Relaxed structures: amorphous SiO2/HfO2 with an oxide layer of 50% Li and 50% Tc

Each slab has the added oxide between SiO2 below and HfO2 above. Learned potentials melted, quenched and relaxed it. DFT then relaxed only its middle, for up to 12 steps.

A slab (Hf24Li4O112Si24Tc4), relaxed in r2SCAN:
168
Lattice="10.5 0 0 0 10.5 0 0 0 30" pbc="T T F"
O 3.003 5.303 5.259
O 2.218 7.992 5.292
O 0.328 6.162 5.492
O 0.389 10.054 5.529
O 3.007 0.001 5.822
O 3.948 2.685 5.812
Si 1.937 6.441 5.797
O 8.006 0.011 5.95
O 5.602 4.932 6.039
O 9.13 8.247 6.018
Si 4.059 4.326 6.105
Si 1.809 9.397 6.054
O 8.254 5.712 6.256
Si 9.46 9.825 6.313
Si 9.542 6.713 6.37
Si 3.913 1.186 6.531
O 5.473 0.71 6.687
Si 6.841 5.403 7.036
Si 6.946 0.243 7.193
O 2.064 6.485 7.422
O 3.537 4.511 7.585
O 1.465 8.93 7.617
O 9.767 10.467 7.803
O 6.519 6.773 7.86
O 10.076 6.903 7.896
O 3.166 1.264 7.977
O 7.665 1.368 8.144
O 7.048 4.171 8.091
O 6.835 9.361 8.063
Si 1.074 7.456 8.257
Si 9.141 1.09 8.819
Si 6.793 7.977 8.918
O 10.055 2.446 9.055
Si 3.468 4.207 9.149
O 4.853 3.394 9.45
Si 3.009 0.665 9.538
O 2.09 3.395 9.477
Si 6.403 3.875 9.53
O 3.556 9.634 9.48
O 5.477 7.881 9.812
O 1.177 7.358 9.852
O 8.066 7.782 9.893
Si 0.529 3.371 9.993
O 3.501 5.578 9.998
O 8.844 0.369 10.216
O 0.093 4.926 10.198
O 1.538 0.666 10.274
O 7.29 2.821 10.396
O 6.444 5.256 10.37
Si 4.471 8.845 10.561
O 3.835 1.338 10.787
Si 0.596 6.291 10.954
O 5.375 9.905 11.392
O 0.435 2.685 11.454
Si 3.437 6.247 11.477
Si 8.358 7.678 11.495
O 3.585 7.863 11.489
O 9.823 6.982 11.687
Si 8.871 0.152 11.801
Si 1.022 1.203 11.764
O 1.878 5.976 11.946
Si 4.745 0.767 12.023
Si 7.122 2.631 12
Si 6.335 5.479 11.968
O 8.279 9.181 12.11
O 10.402 0.149 12.272
O 5.698 2.014 12.337
O 4.73 5.648 12.321
O 7.22 6.8 12.271
O 8.166 1.476 12.513
O 7.031 4.141 12.652
O 1.904 1.369 13.084
O 4.248 0.346 13.482
O 3.779 3.106 14.378
O 9.442 4.684 14.511
Hf 2.924 1.121 14.726
O 8.312 9.718 14.782
O 5.37 5.179 15.105
Li 7.773 1.145 15.297
O 6.472 2.754 15.309
O 7.729 7.129 15.29
Tc 5.008 3.596 15.496
O 2.856 9.638 15.514
O 1.345 7.237 15.574
O 9.332 2.264 15.863
Tc 7.529 8.681 15.896
Tc 9.448 3.991 16.03
O 5.727 8.798 16.021
O 4.35 1.442 16.314
O 1.731 1.764 16.326
Tc 1.863 8.546 16.48
O 7.126 0.215 16.823
O 0.392 4.385 16.827
Li 0.013 0.991 16.886
O 8.1 4.591 16.998
O 0.521 9.462 16.963
O 4.288 3.856 17.161
Hf 5.185 10.369 17.304
O 8.382 8.662 17.438
Hf 2.816 2.26 17.895
O 2.755 8.002 17.851
O 3.213 0.353 18.451
O 9.545 0.79 18.552
O 6.072 1.141 18.685
O 6.221 6.32 18.706
O 9.652 6.395 18.762
O 5.964 9.144 18.813
Hf 7.775 10.34 18.841
O 2.813 5.498 18.863
Li 0.658 4.774 19
Hf 4.72 4.895 19.043
Hf 8.093 5.124 19.082
O 1.335 2.678 19.161
O 4.083 3.046 19.648
O 9.363 3.719 19.629
O 6.5 3.89 19.644
Hf 10.014 1.914 20.085
O 1.21 8.547 20.058
Hf 2.6 6.974 20.179
Hf 6.161 7.694 20.179
O 8.129 8.745 20.156
Hf 5.872 2.111 20.328
Hf 9.844 7.558 20.297
O 3.988 8.505 20.338
Hf 2.755 10.107 20.262
O 7.883 1.096 20.616
O 4.526 6.041 20.742
O 1.039 0.685 20.826
Li 2.551 2.993 20.767
O 0.874 6.066 20.805
O 7.928 6.254 20.77
O 4.37 0.726 20.872
O 2.681 2.083 22.424
O 6.178 2.083 22.421
O 9.679 2.085 22.421
O 2.681 7.33 22.408
O 6.185 7.334 22.407
O 9.688 7.331 22.405
O 2.685 4.801 22.607
O 6.183 4.804 22.6
O 9.683 4.803 22.605
O 2.683 10.056 22.612
O 6.181 10.057 22.615
O 9.684 10.057 22.609
Hf 0.933 0.672 22.903
Hf 4.432 0.672 22.908
Hf 7.933 0.672 22.904
Hf 0.934 5.918 22.888
Hf 4.433 5.92 22.886
Hf 7.933 5.921 22.886
Hf 2.683 3.336 24.006
Hf 6.182 3.339 24.001
Hf 9.681 3.337 24.003
Hf 2.683 8.579 23.995
Hf 6.184 8.581 23.997
Hf 9.685 8.58 23.993
O 0.928 2.038 24.378
O 4.434 2.041 24.381
O 7.931 2.043 24.377
O 0.933 4.481 24.421
O 4.434 4.485 24.422
O 7.93 4.487 24.42
O 0.933 7.282 24.363
O 4.436 7.287 24.359
O 7.936 7.288 24.359
O 0.933 9.725 24.425
O 4.429 9.728 24.43
O 7.936 9.729 24.425

A slab (Hf24Li4O112Si24Tc4), relaxed in r2SCAN:
168
Lattice="10.5 0 0 0 10.5 0 0 0 30" pbc="T T F"
O 5.545 3.432 5.325
O 0.218 3.483 5.32
O 7.656 1.917 5.394
O 2.867 2.865 5.358
O 0.972 0.906 5.457
O 0.403 8.743 5.514
O 8.999 10.304 5.513
O 10.279 6.094 5.631
O 8.203 4.44 5.729
Si 1.363 2.436 5.847
Si 7.058 3.302 5.942
O 2.228 7.192 6.043
Si 0.024 10.211 6.035
Si 9.795 4.607 6.081
Si 4.264 2.882 6.204
Si 7.805 0.562 6.258
Si 0.621 7.326 6.254
O 6.435 10.212 6.254
O 4.045 9.175 6.504
O 4.459 1.349 6.733
Si 5.028 10.358 7.037
Si 3.308 7.849 7.052
O 4.31 6.599 7.342
O 1.403 2.57 7.468
O 6.815 3.069 7.513
O 4.238 3.925 7.462
O 10.083 4.404 7.692
O 0.079 10.281 7.672
O 8.265 0.832 7.803
O 0.199 7.421 7.838
O 2.075 5.135 7.874
Si 3.682 5.298 8.095
Si 1.043 3.939 8.268
O 2.537 8.238 8.441
O 5.268 10.115 8.616
Si 9.358 0.05 8.725
Li 8.934 5.613 8.946
Si 6.505 3.144 9.106
Si 1.134 7.878 9.103
O 8.67 9.129 9.132
O 6.854 4.72 9.42
O 5.089 2.545 9.633
O 4.038 5.504 9.646
O 0.931 3.783 9.828
O 9.806 0.936 10.007
O 7.555 2.349 10.057
O 1.269 6.623 10.111
O 0.668 9.075 10.087
Si 5.192 9.545 10.141
O 7.865 6.865 10.256
O 4.525 8.066 10.267
Si 8.02 8.463 10.471
O 9.211 4.912 10.692
Si 4.495 6.535 10.828
O 6.68 9.305 10.765
O 4.384 0.199 10.896
Si 7.304 5.348 10.893
Si 4.538 1.84 11.074
Si 0.061 4.186 11.14
O 5.877 6.049 11.482
Si 9.893 1.299 11.601
O 3.229 2.487 11.597
Si 0.156 9.054 11.65
Si 7.29 2.487 11.675
Si 1.662 6.552 11.692
O 9.084 8.666 11.684
O 0.073 2.746 11.911
O 3.258 6.486 11.916
O 7.328 4.088 11.998
O 5.841 1.949 12.088
O 1.005 5.123 12.137
O 0.248 0.061 12.254
O 8.431 1.49 12.29
O 1.029 7.892 12.389
Li 2.345 3.539 12.646
O 2.541 4.063 14.614
O 7.831 4.144 14.84
O 5.713 8.898 15.026
O 1.092 7.379 15.282
O 5.549 0.995 15.972
O 0.331 4.106 16.199
Tc 2.006 4.118 16.215
O 5.536 3.931 16.276
Tc 7.229 4.124 16.39
Tc 5.842 9.859 16.389
O 9.97 9.214 16.561
Tc 0.866 8.251 16.69
Li 9.043 0.452 17.049
Li 4.581 2.311 16.982
O 2.644 2.701 17.049
O 2.631 5.561 16.955
O 2.178 9.354 16.986
O 7.917 2.675 17.141
O 7.676 5.667 17.094
O 7.459 9.678 17.096
O 4.679 9.377 17.535
O 0.862 7.221 18.114
O 9.08 0.713 18.931
O 1.367 0.847 18.932
O 3.882 0.981 18.938
O 1.27 4.21 18.945
O 6.583 0.798 19.035
O 3.786 4.242 19.047
O 6.518 4.205 18.965
O 6.425 7.742 18.963
O 8.993 4.281 19.117
O 3.424 7.742 19.1
O 8.921 7.763 19.05
Hf 2.725 9.76 19.078
Hf 2.531 5.883 19.203
Hf 7.672 6.011 19.288
Hf 7.642 9.469 19.323
Hf 7.743 2.524 19.355
Hf 2.458 2.555 19.357
O 1.029 9.305 20.23
Hf 10.42 0.719 20.429
Hf 5.186 0.814 20.533
Hf 5.154 4.259 20.529
Hf 10.389 4.269 20.494
O 1.013 6.124 20.549
Hf 5.039 7.744 20.468
Hf 10.268 7.742 20.525
O 6.239 6.015 20.749
O 1.001 2.498 20.783
O 6.299 2.538 20.836
O 6.233 9.484 20.773
O 9.019 2.442 20.946
O 3.724 5.974 20.939
O 3.727 9.627 20.873
O 3.744 2.517 20.988
O 8.969 6.025 20.977
O 9.009 9.533 20.957
O 4.88 0.766 22.626
O 10.13 0.766 22.628
O 4.882 4.268 22.628
O 10.132 4.267 22.629
O 4.882 7.766 22.628
O 10.132 7.766 22.627
O 2.353 0.764 22.822
O 7.603 0.764 22.821
O 2.353 4.263 22.823
O 7.604 4.263 22.823
O 2.354 7.762 22.823
O 7.603 7.763 22.823
Hf 3.467 2.513 23.111
Hf 8.718 2.513 23.111
Hf 3.468 6.013 23.112
Hf 8.717 6.014 23.111
Hf 3.466 9.513 23.11
Hf 8.717 9.514 23.11
Hf 0.881 0.762 24.211
Hf 6.13 0.762 24.211
Hf 0.881 4.262 24.213
Hf 6.132 4.262 24.213
Hf 0.882 7.76 24.213
Hf 6.131 7.761 24.211
O 2.027 2.512 24.637
O 4.836 2.516 24.583
O 7.277 2.512 24.636
O 10.085 2.516 24.585
O 2.026 6.01 24.636
O 4.835 6.016 24.587
O 7.276 6.011 24.635
O 10.085 6.017 24.587
O 2.027 9.511 24.633
O 4.835 9.517 24.584
O 7.277 9.511 24.634
O 10.085 9.516 24.584

A slab (Hf24Li4O112Si24Tc4), relaxed in r2SCAN:
168
Lattice="10.5 0 0 0 10.5 0 0 0 30" pbc="T T F"
O 1.528 5.65 5.301
O 10.086 7.745 5.401
O 4.692 8.739 5.442
O 2.846 0.21 5.55
O 2.357 2.89 5.503
O 7.409 8.107 5.489
O 0.362 1.265 5.576
O 3.949 4.829 5.926
O 2.122 8.178 5.921
Si 0.961 7.053 5.983
O 8.904 10.155 5.97
Si 1.901 1.433 6.064
Si 2.369 4.428 6.056
Si 8.849 8.543 6.122
Si 3.306 9.261 6.148
O 8.444 2.309 6.202
O 6.804 4.389 6.215
Si 5.981 8.136 6.252
Si 9.491 1.085 6.422
Si 5.364 5.053 6.696
O 5.612 6.641 6.736
Si 8.04 3.655 7.025
O 9.398 4.539 7.277
O 1.598 4.3 7.512
O 0.579 6.617 7.5
O 6.166 9.104 7.56
O 1.927 1.31 7.697
O 8.875 8.168 7.696
O 3.611 9.394 7.748
O 9.86 1.13 8.009
Si 0.256 5.11 8.015
O 5.057 4.369 8.127
O 7.438 3.297 8.502
Si 4.966 9.235 8.639
Si 0.757 1.27 8.814
Li 8.191 1.063 9.309
Si 6.096 3.878 9.253
Si 8.855 8.248 9.306
O 0.088 5.18 9.596
O 4.829 7.894 9.551
O 0.773 2.594 9.726
O 5.152 10.484 9.657
O 10.359 8.084 9.844
O 8.223 9.685 9.787
O 0.854 0.077 9.873
O 7.887 7.094 9.865
O 5.423 2.733 10.129
O 6.531 5.067 10.179
O 2.425 7.972 10.511
O 2.98 3.227 11.048
Si 7.507 6.027 11.019
Si 3.971 7.827 10.953
Si 0.915 7.973 11.073
Si 1.442 2.818 11.218
Si 10.402 5.267 11.217
Si 5.203 0.013 11.318
Si 0.436 0.197 11.476
Si 4.496 2.859 11.474
O 8.827 5.251 11.514
Si 8.163 9.87 11.489
O 9.345 0.525 11.605
O 6.764 0.154 11.714
O 4.152 6.437 11.723
O 0.615 6.578 11.816
O 4.492 9.136 11.799
O 0.594 3.988 11.895
O 4.492 1.314 11.978
O 1.276 1.443 12.059
O 0.773 9.25 12.063
O 8.388 8.51 12.194
O 5.078 4.033 12.402
O 6.634 6.318 12.357
Si 5.137 5.653 12.793
Li 7.477 7.695 13.52
O 4.893 5.897 14.302
O 2.199 8.724 14.356
O 9.671 4.396 14.573
O 6.599 9.038 14.685
O 2.808 3.166 15.037
O 10.285 7.639 15.163
Li 3.816 5.824 15.694
Tc 1.359 8.051 15.658
O 9.867 2.02 15.852
Tc 9.783 3.679 16.085
O 4.557 1.37 16.184
O 2.193 6.63 16.163
O 6.797 6.891 16.265
Tc 6.581 8.581 16.327
Tc 3.673 2.772 16.426
Li 6.636 5.102 16.844
O 4.746 4.134 16.896
O 0.734 4.251 16.869
O 8.311 4.121 16.985
O 5.035 9.071 16.96
O 1.298 9.206 16.983
O 7.975 9.35 17.009
O 2.663 2.596 17.833
O 9.941 2.826 18.829
O 6.517 5.361 18.823
O 6.534 8.063 18.835
O 10.009 0.047 18.93
O 6.53 2.868 18.894
O 3.01 5.049 18.946
O 3.023 7.977 18.853
O 9.981 8.07 18.875
O 3.03 10.498 18.912
O 6.472 0.046 18.972
O 9.958 5.322 18.971
Hf 1.108 4.105 19.07
Hf 1.24 9.201 19.129
Hf 8.263 3.98 19.244
Hf 4.893 4.138 19.176
Hf 4.739 9.211 19.196
Hf 8.286 9.283 19.215
O 1.409 2.532 20.329
O 4.533 2.519 20.309
Hf 6.482 1.413 20.373
Hf 10.017 1.409 20.358
Hf 2.986 6.621 20.37
Hf 6.539 6.712 20.4
Hf 9.994 6.711 20.419
Hf 2.97 1.233 20.458
O 1.274 7.779 20.629
O 4.758 7.771 20.648
O 8.261 2.528 20.67
O 8.246 7.835 20.691
O 1.23 5.254 20.821
O 4.824 5.257 20.843
O 4.742 0.002 20.884
O 8.255 0.043 20.852
O 8.199 5.277 20.858
O 1.241 10.496 20.858
O 2.997 1.164 22.533
O 6.499 1.166 22.532
O 9.996 1.165 22.531
O 2.998 6.414 22.527
O 6.497 6.416 22.53
O 9.999 6.413 22.53
O 3 3.887 22.727
O 6.5 3.889 22.725
O 10.002 3.888 22.726
O 3 9.137 22.728
O 6.5 9.139 22.727
O 10.004 9.138 22.728
Hf 1.25 5.002 23.014
Hf 4.75 5.002 23.014
Hf 8.251 5.002 23.012
Hf 1.252 10.252 23.018
Hf 4.75 10.253 23.017
Hf 8.252 10.252 23.015
Hf 3 2.417 24.117
Hf 6.5 2.417 24.115
Hf 10 2.416 24.115
Hf 3 7.664 24.114
Hf 6.499 7.666 24.114
Hf 10.001 7.666 24.114
O 1.248 1.124 24.487
O 4.75 1.124 24.487
O 8.25 1.12 24.487
O 1.25 3.565 24.544
O 4.751 3.564 24.541
O 8.25 3.562 24.538
O 1.252 6.373 24.484
O 4.748 6.373 24.484
O 8.249 6.37 24.485
O 1.251 8.814 24.546
O 4.75 8.813 24.543
O 8.251 8.81 24.538

A slab (Hf24Li4O112Si24Tc4), relaxed in r2SCAN:
168
Lattice="10.5 0 0 0 10.5 0 0 0 30" pbc="T T F"
O 2.196 9.582 5.264
O 3.457 1.497 5.403
O 4.907 9.695 5.422
O 2.229 6.995 5.549
O 3.56 4.339 5.646
O 10.252 8.343 5.779
Si 3.481 10.419 5.834
Si 1.383 8.343 5.983
O 7.583 8.795 6.034
Si 3.714 2.834 6.333
Si 2.72 5.62 6.313
O 10.402 2.577 6.544
Si 6.082 9.27 6.499
O 9.355 0.16 6.619
O 1.267 4.969 6.633
Si 9.071 9.065 6.69
O 5.261 2.635 6.853
O 6.335 0.138 7.314
Si 0.986 3.529 7.307
Si 9.438 1.567 7.4
O 2.467 2.821 7.43
O 5.471 8.047 7.362
O 3.37 10.364 7.474
O 7.912 2.169 7.552
O 3.667 6.087 7.559
O 1.453 8.596 7.589
Si 6.341 1.71 7.669
O 9.073 8.654 8.278
Si 4.519 7.212 8.371
Si 2.511 9.425 8.492
O 0.241 3.894 8.681
O 10.253 1.353 8.794
O 9.43 6.233 9.019
O 3.45 8.221 9.082
O 6.042 1.683 9.293
O 5.352 6.457 9.51
Si 8.99 7.701 9.568
O 1.81 10.251 9.643
Si 9.993 4.877 9.706
Si 0.683 0.884 10
O 7.486 7.778 10.172
O 8.7 4.074 10.273
O 1.512 2.125 10.587
O 9.983 8.188 10.729
Si 6.247 6.943 10.798
Si 6.201 1.592 10.902
O 0.519 5.312 10.86
O 10.257 0.256 11.121
O 6.529 3.072 11.44
O 7.316 0.577 11.548
O 4.773 1.104 11.529
Si 7.662 4.215 11.511
O 6.848 5.608 11.503
Li 2.599 8.299 11.55
O 5.274 7.678 11.831
Si 10.314 9.313 11.878
Si 1.676 2.547 12.134
O 2.384 4.001 12.141
Si 1.438 5.348 12.196
O 2.39 6.604 12.326
Li 4.162 6.096 12.602
O 1.175 8.978 12.565
O 0.233 2.648 12.841
Si 4.019 0.789 12.915
O 2.584 1.472 12.925
O 8.505 4.085 12.864
O 9.077 9.51 12.908
Si 7.854 0.036 12.999
O 3.853 9.604 13.005
O 6.716 9.318 13.393
O 0.381 5.169 13.454
Si 9.925 3.835 13.615
Li 1.621 7.695 13.78
Tc 5.163 8.627 13.865
O 7.944 1.137 14.137
O 4.899 1.162 14.206
O 4.947 6.988 14.212
O 8.037 6.414 14.311
O 3.078 5.113 14.463
O 0.939 0.385 14.962
O 9.566 3.442 15.114
O 5.083 9.233 15.415
O 2.172 8.53 15.523
O 4.598 3.267 15.592
Si 4.847 1.608 15.791
O 7.179 4.219 15.789
Tc 7.789 5.819 15.849
Hf 8.229 2.132 15.907
Tc 3.216 4.353 15.96
O 10.028 8.778 16.026
Tc 0.975 9.644 16.08
O 1.782 3.549 16.194
O 6.304 1.53 16.457
O 3.596 0.99 16.561
O 6.526 6.804 16.562
O 9.414 0.874 16.734
O 9.253 5.964 16.759
O 3.451 5.728 17.012
O 1.357 10.267 17.753
O 8.377 2.883 18.102
O 3.812 3.168 18.181
O 1.039 5.252 18.45
O 4.405 8.026 18.436
Hf 2.917 1.336 18.487
Li 6.322 1.307 18.451
O 1.046 7.681 18.506
O 8.168 7.96 18.472
Hf 9.647 1.325 18.645
O 1.009 2.275 18.602
Hf 6.243 7 18.654
Hf 9.798 6.458 18.828
Hf 2.771 6.454 18.877
O 7.632 5.53 19.003
O 4.769 0.508 19.081
O 7.764 0.415 19.163
O 4.917 5.63 19.258
Hf 1.034 3.833 19.935
Hf 8.081 3.801 19.908
Hf 1.083 9.074 19.946
O 10.028 10.28 19.921
Hf 4.397 3.827 19.971
Hf 8.213 9.241 19.984
Hf 4.37 9.325 19.967
O 2.584 10.356 19.988
O 9.793 5.02 20.198
O 2.7 5.061 20.296
O 6.279 8.237 20.34
O 9.697 2.544 20.448
O 6.254 2.97 20.354
O 2.807 2.526 20.471
O 2.79 7.829 20.47
O 9.818 7.782 20.464
O 1.02 3.798 22.118
O 4.519 3.797 22.119
O 8.022 3.799 22.118
O 1.02 9.046 22.1
O 4.517 9.045 22.1
O 8.019 9.046 22.102
O 1.022 1.275 22.309
O 4.524 1.272 22.308
O 8.023 1.274 22.31
O 1.02 6.52 22.301
O 4.522 6.52 22.303
O 8.021 6.519 22.302
Hf 2.773 2.389 22.604
Hf 6.272 2.389 22.605
Hf 9.772 2.39 22.604
Hf 2.771 7.637 22.585
Hf 6.272 7.637 22.584
Hf 9.772 7.635 22.585
Hf 1.021 5.056 23.698
Hf 4.521 5.057 23.698
Hf 8.021 5.056 23.699
Hf 1.022 10.3 23.688
Hf 4.522 10.298 23.688
Hf 8.023 10.3 23.689
O 2.773 0.95 24.124
O 6.274 0.949 24.127
O 9.772 0.949 24.126
O 2.769 3.764 24.073
O 6.271 3.765 24.073
O 9.77 3.764 24.074
O 2.77 6.206 24.118
O 6.271 6.207 24.12
O 9.771 6.206 24.12
O 2.772 9.011 24.053
O 6.27 9.011 24.051
O 9.774 9.009 24.052

A slab (Hf24Li4O112Si24Tc4), relaxed in r2SCAN:
168
Lattice="10.5 0 0 0 10.5 0 0 0 30" pbc="T T F"
O 2.8 1.732 5.197
O 3.78 4.45 5.29
O 2.109 9.531 5.43
O 5.702 6.305 5.545
O 2.849 6.98 5.622
Si 4.111 5.93 5.941
Si 3.501 2.99 5.98
O 8.087 7.658 6.016
Si 2.239 0.499 6.128
O 0.204 7.961 6.328
Si 1.842 8.138 6.271
O 8.111 5.045 6.418
Si 7.133 6.383 6.418
O 4.866 2.257 6.47
O 9.102 10.183 6.533
O 0.777 1.049 6.555
O 8.94 2.442 6.843
Si 9.228 8.556 6.785
Si 9.775 1.052 7.142
O 2.535 3.349 7.244
O 3.264 0.193 7.409
Si 8.142 3.76 7.443
O 4.159 5.885 7.565
O 6.579 3.515 7.721
O 2.259 8.384 7.84
Si 5.511 2.351 7.944
O 6.653 6.576 7.96
O 4.837 8.443 7.974
Si 3.508 9.333 8.303
Si 5.133 6.892 8.408
O 8.918 8.432 8.376
O 6.283 1.079 8.59
O 9.939 0.973 8.762
Si 2.794 3.078 8.813
O 4.367 2.756 9.013
O 8.663 4.085 8.954
O 1.895 1.825 9.255
O 2.392 4.368 9.748
Si 0.463 1.489 9.896
Si 8.532 8.72 9.916
O 3.468 9.594 9.864
O 5.053 6.591 9.966
Si 6.751 0.773 10.142
O 8.008 10.256 10.143
Si 9.425 4.164 10.348
O 10.02 5.638 10.257
O 10.313 2.83 10.521
O 7.258 7.871 10.457
O 9.869 8.275 10.724
O 7.109 2.162 10.916
O 5.52 0.191 11.013
O 0.74 0.375 11.051
O 1.596 6.714 11.101
Si 2.322 5.199 11.177
Si 10.471 6.854 11.249
Si 5.962 7.21 11.164
Si 4.291 9.693 11.246
O 8.509 4.138 11.752
O 4.905 8.3 11.809
O 3.679 5.411 11.934
O 2.295 2.043 12.246
O 1.26 4.424 12.17
Si 1.815 0.508 12.284
Si 7.535 2.884 12.309
O 6.448 6.203 12.293
O 3.157 10.122 12.29
O 9.745 6.553 12.664
Li 3.369 7.1 12.678
Li 5.122 4.837 12.768
Si 1.541 3.179 13.14
O 8.291 1.802 13.235
O 6.558 3.699 13.275
O 9.102 9.917 13.346
Hf 8.136 5.736 13.374
O 0.998 0.201 13.66
O 0.13 2.571 13.665
O 1.914 7.956 13.739
Tc 9.752 0.847 13.94
O 2.573 3.51 14.309
O 7.588 7.544 14.385
O 4.261 7.031 14.716
Li 5.865 3.073 15.07
O 8.576 5.056 15.127
Tc 2.874 7.966 15.171
O 9.511 0.804 15.582
O 3.352 9.568 15.586
Si 2.778 3.189 15.892
Tc 7.161 7.653 16.089
O 4.355 3.081 16.158
O 6.129 8.936 16.361
O 2.042 1.812 16.466
O 6.454 6.167 16.549
O 2.01 7.303 16.454
O 6.812 3.18 16.693
O 1.931 4.255 16.758
Hf 8.131 4.497 16.984
Li 3.072 0.3 17.082
O 8.586 7.821 17.073
O 9.558 3.243 17.657
Hf 1.035 2.884 17.909
Hf 5.256 3.017 18.087
O 2.056 9.491 18.198
O 4.194 1.287 18.405
O 4.607 4.774 18.462
O 7.938 5.607 18.664
O 7.686 0.517 18.88
O 0.234 1.241 18.97
O 0.22 6.275 18.997
O 3.338 6.954 18.991
Hf 9.023 7.315 19.235
Hf 8.815 2.054 19.31
O 7.047 3.197 19.321
Tc 2.861 8.528 19.395
O 1.671 3.72 19.556
O 7.237 8.148 19.811
O 4.292 9.408 19.82
O 9.679 9.059 19.944
O 4.486 3.042 20.306
Hf 3.979 4.972 20.34
Hf 4.141 1.101 20.371
O 9.329 3.656 20.511
Hf 7.534 4.779 20.521
Hf 0.496 5.034 20.494
Hf 7.542 9.917 20.487
Hf 0.482 10.43 20.529
O 1.76 8.593 20.742
O 2.246 0.849 21
O 9.207 0.856 21.044
O 5.747 5.704 20.97
O 9.091 6.184 21.009
O 5.936 0.644 21.051
O 2.266 5.84 21.087
O 0.502 4.788 22.687
O 4.003 4.787 22.683
O 7.503 4.786 22.685
O 0.501 10.037 22.683
O 4.003 10.035 22.684
O 7.502 10.036 22.685
O 0.503 2.064 22.881
O 4.003 2.063 22.88
O 7.503 2.063 22.881
O 0.504 7.315 22.877
O 4.003 7.314 22.881
O 7.504 7.313 22.881
Hf 2.252 0.951 23.166
Hf 5.753 0.95 23.168
Hf 9.252 0.952 23.168
Hf 2.252 6.201 23.169
Hf 5.753 6.201 23.169
Hf 9.254 6.2 23.168
Hf 0.503 3.537 24.269
Hf 4.003 3.537 24.267
Hf 7.503 3.538 24.269
Hf 0.503 8.786 24.267
Hf 4.003 8.787 24.268
Hf 7.504 8.786 24.268
O 2.256 4.831 24.641
O 5.749 4.831 24.642
O 9.25 4.833 24.643
O 2.251 10.081 24.639
O 5.752 10.081 24.641
O 9.252 10.081 24.641
O 2.252 2.39 24.691
O 5.753 2.39 24.693
O 9.253 2.392 24.693
O 2.252 7.64 24.693
O 5.754 7.641 24.693
O 9.255 7.64 24.693
